Relaxed structures: Y4SiSb2

In Y4SiSb2, one Sb atom in 8 was replaced by As, Pb or Bi. All runs used one cell of 28 atoms, in which the atoms and the lattice relaxed.

Y4SiSb2 (I-42d), relaxed in r2SCAN+rVV10:
{"group": "I-42d", "cell": {"a": 8.945, "c": 9.231}, "sites": [["Sb", "8d", 0.1152, 0.75, 0.625], ["Si", "4a", 0, 0, 0], ["Y", "16e", 0.0693, 0.6908, 0.9538]]}

Y4SiSb2 (I-42d), relaxed in HSEsol:
{"group": "I-42d", "cell": {"a": 8.873, "c": 9.157}, "sites": [["Sb", "8d", 0.115, 0.75, 0.625], ["Si", "4a", 0, 0, 0], ["Y", "16e", 0.0695, 0.6904, 0.9539]]}

As substituting for Sb in Y4SiSb2 (I-42d), 1 in 8, relaxed in r2SCAN:
28
Lattice="0 8.9214 -0.0351 8.9774 0 0 0 0.036 -9.2074" pbc="T T T"
Si 8.963 0.036 -9.169
Y 6.164 0.658 -8.773
Y 2.786 8.452 -8.789
As 3.454 2.262 -8.065
Sb 5.506 6.723 -8.083
Y 6.164 3.866 -7.358
Y 2.786 4.993 -7.377
Si 8.963 4.487 -6.961
Y 0.638 1.739 -6.497
Y 8.344 7.25 -6.501
Sb 2.246 7.904 -5.797
Sb 6.734 1.073 -5.748
Y 3.839 1.774 -5.155
Y 5.105 7.266 -5.045
Si 4.507 4.492 -4.626
Y 7.282 3.868 -4.21
Y 1.734 5.092 -4.211
Sb 1.052 2.244 -3.462
Sb 7.962 6.705 -3.479
Y 7.282 0.62 -2.713
Y 1.734 8.317 -2.747
Si 4.507 8.917 -2.332
Y 5.105 6.143 -1.914
Y 3.839 2.714 -1.768
Sb 6.734 3.415 -1.176
Sb 2.246 5.505 -1.161
Y 8.344 6.159 -0.458
Y 0.638 2.749 -0.426

As substituting for Sb in Y4SiSb2 (I-42d), 1 in 8, relaxed in PBEsol:
28
Lattice="0 8.8236 -0.0275 8.855 0 0 0 0.0284 -9.0611" pbc="T T T"
Si 8.838 0.033 -9.038
Y 6.055 0.658 -8.635
Y 2.764 8.34 -8.644
As 3.394 2.231 -7.935
Sb 5.433 6.643 -7.949
Y 2.764 4.945 -7.254
Y 6.055 3.804 -7.235
Si 8.838 4.429 -6.833
Y 0.643 1.691 -6.401
Y 8.227 7.183 -6.399
Sb 6.651 1.05 -5.658
Sb 2.216 7.803 -5.697
Y 3.792 1.719 -5.055
Y 5.044 7.194 -4.959
Si 4.439 4.432 -4.546
Y 7.199 3.81 -4.142
Y 1.687 5.042 -4.138
Sb 1.046 2.217 -3.405
Sb 7.842 6.628 -3.419
Y 7.199 0.623 -2.668
Y 1.687 8.214 -2.699
Si 4.439 8.825 -2.291
Y 5.044 6.063 -1.878
Y 3.792 2.714 -1.755
Sb 6.651 3.383 -1.152
Sb 2.216 5.453 -1.14
Y 0.643 2.742 -0.409
Y 8.227 6.074 -0.438

As substituting for Sb in Y4SiSb2 (I-42d), 1 in 8, relaxed in r2SCAN+rVV10:
28
Lattice="0 8.89 -0.0322 8.945 0 0 0 0.0331 -9.1665" pbc="T T T"
Si 8.93 0.034 -9.131
Y 6.134 0.657 -8.735
Y 2.78 8.416 -8.75
As 3.444 2.251 -8.029
Sb 5.484 6.696 -8.045
Y 6.134 3.846 -7.322
Y 2.78 4.977 -7.34
Si 8.93 4.469 -6.927
Y 0.641 1.724 -6.469
Y 8.312 7.228 -6.471
Sb 2.238 7.872 -5.769
Sb 6.712 1.065 -5.723
Y 3.825 1.756 -5.126
Y 5.091 7.24 -5.021
Si 4.489 4.471 -4.598
Y 7.26 3.85 -4.191
Y 1.721 5.076 -4.191
Sb 7.933 6.68 -3.462
Sb 1.047 2.235 -3.446
Y 7.26 0.62 -2.7
Y 1.721 8.284 -2.732
Si 4.489 8.889 -2.325
Y 5.091 6.12 -1.903
Y 3.825 2.714 -1.765
Sb 6.712 3.405 -1.168
Sb 2.238 5.488 -1.154
Y 8.312 6.132 -0.452
Y 0.641 2.746 -0.422

As substituting for Sb in Y4SiSb2 (I-42d), 1 in 8, relaxed in HSE06:
28
Lattice="0 8.8875 -0.0383 8.9558 0 0 0 0.0392 -9.1898" pbc="T T T"
Si 8.939 0.04 -9.147
Y 6.144 0.657 -8.758
Y 2.776 8.421 -8.776
As 3.464 2.256 -8.051
Sb 5.484 6.7 -8.07
Y 2.776 4.979 -7.363
Y 6.144 3.855 -7.343
Si 8.939 4.473 -6.954
Y 0.638 1.733 -6.483
Y 8.322 7.227 -6.491
Sb 2.24 7.88 -5.788
Sb 6.72 1.068 -5.737
Y 3.83 1.77 -5.145
Y 5.094 7.244 -5.036
Si 4.497 4.479 -4.611
Y 7.266 3.855 -4.205
Y 1.729 5.074 -4.208
Sb 1.043 2.237 -3.456
Sb 7.954 6.68 -3.475
Y 7.266 0.618 -2.707
Y 1.729 8.287 -2.742
Si 4.497 8.882 -2.339
Y 5.094 6.117 -1.914
Y 3.83 2.703 -1.766
Sb 6.72 3.405 -1.175
Sb 2.24 5.481 -1.162
Y 8.322 6.134 -0.459
Y 0.638 2.74 -0.429

As substituting for Sb in Y4SiSb2 (I-42d), 1 in 8, relaxed in HSEsol:
28
Lattice="0 8.8188 -0.033 8.8741 0 0 0 0.0339 -9.0932" pbc="T T T"
Si 8.856 0.036 -9.059
Y 6.078 0.654 -8.666
Y 2.758 8.345 -8.681
As 3.424 2.234 -7.965
Sb 5.436 6.644 -7.981
Y 6.078 3.815 -7.263
Y 2.758 4.942 -7.282
Si 8.856 4.433 -6.871
Y 0.64 1.706 -6.417
Y 8.244 7.174 -6.421
Sb 6.662 1.055 -5.677
Sb 2.221 7.811 -5.723
Y 3.796 1.738 -5.084
Y 5.052 7.187 -4.98
Si 4.453 4.437 -4.558
Y 7.206 3.818 -4.159
Y 1.703 5.038 -4.159
Sb 1.038 2.217 -3.418
Sb 7.874 6.627 -3.435
Y 7.206 0.617 -2.677
Y 1.703 8.216 -2.71
Si 4.453 8.817 -2.312
Y 5.052 6.067 -1.89
Y 3.796 2.697 -1.752
Sb 6.662 3.38 -1.159
Sb 2.221 5.443 -1.147
Y 0.64 2.728 -0.419
Y 8.244 6.079 -0.448

Pb substituting for Sb in Y4SiSb2 (I-42d), 1 in 8, relaxed in r2SCAN:
28
Lattice="0 8.9979 0.0054 8.9909 0 0 0 -0.0056 -9.2827" pbc="T T T"
Y 6.223 0.614 -8.85
Y 2.776 8.361 -8.839
Pb 3.459 2.245 -8.121
Sb 5.536 6.744 -8.118
Y 6.223 3.875 -7.392
Y 2.776 5.126 -7.398
Si 8.99 4.495 -6.957
Y 0.605 1.711 -6.53
Y 8.368 7.268 -6.524
Sb 6.743 1.033 -5.795
Sb 2.243 7.947 -5.795
Y 3.884 1.711 -5.058
Y 5.113 7.265 -5.069
Si 4.498 4.496 -4.637
Y 7.272 3.878 -4.211
Y 1.723 5.119 -4.193
Sb 1.043 2.247 -3.48
Sb 7.949 6.746 -3.477
Y 1.723 8.373 -2.761
Y 7.272 0.617 -2.749
Si 4.498 -0.001 -2.322
Y 3.884 2.784 -1.901
Y 5.113 6.227 -1.885
Sb 6.743 3.462 -1.164
Sb 2.243 5.546 -1.159
Y 0.605 2.783 -0.429
Y 8.368 6.224 -0.43
Si 8.99 0 -0.002

Pb substituting for Sb in Y4SiSb2 (I-42d), 1 in 8, relaxed in PBEsol:
28
Lattice="0 8.8828 0.0074 8.8865 0 0 0 -0.0077 -9.1351" pbc="T T T"
Si 0.003 8.873 -9.125
Y 6.141 0.608 -8.715
Y 2.765 8.235 -8.708
Pb 3.419 2.214 -7.991
Sb 5.476 6.655 -7.988
Y 6.141 3.82 -7.268
Y 2.765 5.076 -7.268
Si 0.003 4.438 -6.85
Y 0.602 1.67 -6.426
Y 8.267 7.195 -6.423
Sb 6.66 1.023 -5.705
Sb 2.219 7.848 -5.7
Y 3.828 1.669 -4.964
Y 5.063 7.193 -4.986
Si 4.444 4.44 -4.563
Y 7.203 3.82 -4.143
Y 1.679 5.057 -4.135
Sb 1.026 2.218 -3.424
Sb 7.855 6.659 -3.42
Y 7.203 0.616 -2.705
Y 1.679 8.262 -2.705
Si 4.444 8.879 -2.277
Y 3.828 2.767 -1.883
Y 5.063 6.126 -1.854
Sb 6.66 3.412 -1.142
Sb 2.219 5.47 -1.14
Y 0.602 2.766 -0.421
Y 8.267 6.123 -0.417

Pb substituting for Sb in Y4SiSb2 (I-42d), 1 in 8, relaxed in r2SCAN+rVV10:
28
Lattice="0 8.9651 0.0057 8.9596 0 0 0 -0.0059 -9.2397" pbc="T T T"
Y 6.197 0.614 -8.81
Y 2.772 8.327 -8.8
Pb 3.447 2.236 -8.083
Sb 5.516 6.719 -8.08
Y 6.197 3.858 -7.356
Y 2.772 5.11 -7.361
Si 8.959 4.479 -6.925
Y 0.605 1.7 -6.501
Y 8.337 7.248 -6.495
Sb 6.719 1.029 -5.769
Sb 2.236 7.92 -5.767
Y 3.868 1.7 -5.033
Y 5.098 7.245 -5.044
Si 4.482 4.48 -4.616
Y 7.251 3.861 -4.192
Y 1.711 5.103 -4.176
Sb 1.038 2.239 -3.463
Sb 7.922 6.722 -3.461
Y 7.251 0.617 -2.735
Y 1.711 8.34 -2.745
Si 4.482 -0.002 -2.311
Y 3.868 2.778 -1.894
Y 5.098 6.198 -1.877
Sb 6.719 3.449 -1.158
Sb 2.236 5.523 -1.154
Y 0.605 2.778 -0.426
Y 8.337 6.195 -0.426
Si 8.959 8.964 0.004

Pb substituting for Sb in Y4SiSb2 (I-42d), 1 in 8, relaxed in HSE06:
28
Lattice="0 8.9732 0.0079 8.9627 0 0 0 -0.0082 -9.2652" pbc="T T T"
Y 6.203 0.61 -8.835
Y 2.768 8.334 -8.818
Pb 3.449 2.236 -8.105
Sb 5.513 6.723 -8.101
Y 6.203 3.862 -7.375
Y 2.768 5.112 -7.385
Si 8.96 4.481 -6.942
Y 0.601 1.703 -6.517
Y 8.342 7.248 -6.511
Sb 6.723 1.023 -5.784
Sb 2.235 7.928 -5.78
Y 5.097 7.243 -5.057
Y 3.874 1.701 -5.045
Si 4.485 4.481 -4.627
Y 7.252 3.865 -4.204
Y 1.717 5.105 -4.181
Sb 1.038 2.24 -3.472
Sb 7.928 6.727 -3.469
Y 1.717 8.349 -2.756
Y 7.252 0.615 -2.741
Si 4.485 0 -2.318
Y 3.874 2.78 -1.9
Y 5.097 6.21 -1.88
Sb 6.723 3.458 -1.161
Sb 2.235 5.526 -1.157
Y 0.601 2.778 -0.428
Y 8.342 6.206 -0.426
Si 8.96 0 -0.003

Pb substituting for Sb in Y4SiSb2 (I-42d), 1 in 8, relaxed in HSEsol:
28
Lattice="0 8.8955 0.0069 8.8895 0 0 0 -0.007 -9.1672" pbc="T T T"
Y 6.147 0.609 -8.743
Y 2.756 8.257 -8.728
Pb 3.42 2.218 -8.02
Sb 5.471 6.665 -8.016
Y 6.147 3.826 -7.296
Y 2.756 5.074 -7.304
Si 0 4.444 -6.871
Y 0.6 1.681 -6.45
Y 8.271 7.195 -6.444
Sb 6.667 1.018 -5.723
Sb 2.217 7.859 -5.719
Y 3.837 1.679 -4.989
Y 5.06 7.19 -5.004
Si 4.447 4.443 -4.58
Y 7.198 3.829 -4.16
Y 1.692 5.064 -4.141
Sb 1.029 2.221 -3.436
Sb 7.861 6.669 -3.433
Y 7.198 0.614 -2.712
Y 1.692 8.274 -2.724
Si 4.447 -0.001 -2.292
Y 3.837 2.763 -1.883
Y 5.06 6.148 -1.861
Sb 6.667 3.425 -1.149
Sb 2.217 5.479 -1.146
Y 0.6 2.761 -0.422
Y 8.271 6.143 -0.421
Si 0 8.894 0.006

Bi substituting for Sb in Y4SiSb2 (I-42d), 1 in 8, relaxed in r2SCAN:
28
Lattice="0 8.9908 0.0101 8.9844 0 0 0 -0.0104 -9.2958" pbc="T T T"
Y 6.246 0.602 -8.871
Y 2.776 8.329 -8.865
Bi 3.467 2.239 -8.131
Sb 5.536 6.734 -8.126
Y 6.246 3.875 -7.392
Y 2.776 5.139 -7.388
Si 0.017 4.486 -6.96
Y 0.6 1.708 -6.532
Y 8.369 7.254 -6.532
Sb 6.729 1.025 -5.814
Sb 2.244 7.952 -5.798
Y 5.112 7.252 -5.077
Y 3.876 1.699 -5.037
Si 4.483 4.485 -4.647
Y 7.251 3.868 -4.205
Y 1.713 5.11 -4.209
Sb 1.025 2.244 -3.483
Sb 7.94 6.739 -3.478
Y 7.251 0.62 -2.762
Y 1.713 8.368 -2.748
Si 4.483 0.003 -2.319
Y 3.876 2.789 -1.929
Y 5.112 6.226 -1.879
Sb 6.729 3.463 -1.153
Sb 2.244 5.527 -1.158
Y 0.6 2.78 -0.435
Y 8.369 6.224 -0.424
Si 0.017 0.001 -0.007

Bi substituting for Sb in Y4SiSb2 (I-42d), 1 in 8, relaxed in PBEsol:
28
Lattice="0 8.8792 0.0089 8.8794 0 0 0 -0.0092 -9.1451" pbc="T T T"
Y 6.153 0.601 -8.731
Y 2.764 8.218 -8.728
Bi 3.425 2.212 -8
Sb 5.474 6.651 -7.995
Y 6.153 3.823 -7.268
Y 2.764 5.085 -7.263
Si 0.016 4.433 -6.851
Y 0.599 1.668 -6.429
Y 8.263 7.187 -6.431
Sb 6.648 1.018 -5.719
Sb 2.218 7.853 -5.706
Y 3.82 1.661 -4.954
Y 5.059 7.186 -4.99
Si 4.433 4.432 -4.572
Y 7.189 3.815 -4.141
Y 1.674 5.054 -4.146
Sb 1.014 2.216 -3.427
Sb 7.848 6.656 -3.423
Y 7.189 0.618 -2.713
Y 1.674 8.258 -2.699
Si 4.433 0.001 -2.283
Y 3.82 2.772 -1.901
Y 5.059 6.126 -1.855
Sb 6.648 3.415 -1.135
Sb 2.218 5.459 -1.139
Y 0.599 2.764 -0.426
Y 8.263 6.125 -0.415
Si 0.016 0 -0.003

Bi substituting for Sb in Y4SiSb2 (I-42d), 1 in 8, relaxed in r2SCAN+rVV10:
28
Lattice="0 8.9587 0.0095 8.9531 0 0 0 -0.0098 -9.2521" pbc="T T T"
Y 6.217 0.603 -8.83
Y 2.772 8.298 -8.824
Bi 3.456 2.231 -8.093
Sb 5.516 6.71 -8.088
Y 6.217 3.859 -7.356
Y 2.772 5.123 -7.353
Si 0.016 4.471 -6.928
Y 0.601 1.697 -6.503
Y 8.337 7.235 -6.503
Sb 6.705 1.021 -5.786
Sb 2.236 7.925 -5.772
Y 5.096 7.234 -5.052
Y 3.86 1.689 -5.014
Si 4.468 4.47 -4.626
Y 7.232 3.852 -4.187
Y 1.702 5.095 -4.191
Sb 1.021 2.236 -3.467
Sb 7.914 6.715 -3.462
Y 7.232 0.62 -2.748
Y 1.702 8.336 -2.734
Si 4.468 0.002 -2.308
Y 3.86 2.783 -1.921
Y 5.096 6.197 -1.873
Sb 2.236 5.505 -1.153
Sb 6.705 3.451 -1.148
Y 0.601 2.775 -0.432
Y 8.337 6.195 -0.421
Si 0.016 0.001 -0.006

Bi substituting for Sb in Y4SiSb2 (I-42d), 1 in 8, relaxed in HSE06:
28
Lattice="0 8.9641 0.0115 8.955 0 0 0 -0.0118 -9.2766" pbc="T T T"
Y 6.224 0.6 -8.853
Y 2.771 8.303 -8.845
Bi 3.46 2.231 -8.114
Sb 5.515 6.713 -8.108
Y 6.224 3.861 -7.375
Y 2.771 5.122 -7.372
Si 0.017 4.472 -6.944
Y 0.598 1.7 -6.52
Y 8.341 7.234 -6.519
Sb 6.707 1.015 -5.802
Sb 2.236 7.932 -5.785
Y 5.095 7.231 -5.066
Y 3.864 1.69 -5.024
Si 4.467 4.47 -4.639
Y 7.229 3.855 -4.196
Y 1.704 5.095 -4.2
Sb 1.016 2.237 -3.476
Sb 7.917 6.719 -3.47
Y 7.229 0.618 -2.756
Y 1.704 8.343 -2.74
Si 4.467 0.003 -2.313
Y 3.864 2.783 -1.928
Y 5.095 6.206 -1.874
Sb 2.236 5.505 -1.155
Sb 6.707 3.458 -1.15
Y 0.598 2.774 -0.432
Y 8.341 6.203 -0.422
Si 0.017 0.001 -0.008

Bi substituting for Sb in Y4SiSb2 (I-42d), 1 in 8, relaxed in HSEsol:
28
Lattice="0 8.8876 0.0093 8.8818 0 0 0 -0.0095 -9.1775" pbc="T T T"
Y 6.165 0.6 -8.76
Y 2.756 8.231 -8.754
Bi 3.429 2.214 -8.028
Sb 5.471 6.657 -8.023
Y 6.165 3.827 -7.296
Y 2.756 5.084 -7.293
Si 0.017 4.436 -6.873
Y 0.597 1.679 -6.452
Y 8.268 7.182 -6.452
Sb 6.651 1.011 -5.739
Sb 2.218 7.864 -5.725
Y 3.827 1.671 -4.971
Y 5.057 7.181 -5.011
Si 4.432 4.435 -4.59
Y 7.179 3.819 -4.154
Y 1.683 5.055 -4.158
Sb 1.011 2.218 -3.439
Sb 7.852 6.662 -3.435
Y 7.179 0.617 -2.724
Y 1.683 8.269 -2.711
Si 4.432 0.002 -2.289
Y 3.827 2.765 -1.907
Y 5.057 6.143 -1.858
Sb 6.651 3.425 -1.139
Sb 2.218 5.46 -1.144
Y 0.597 2.758 -0.427
Y 8.268 6.142 -0.418
Si 0.017 0.001 -0.005
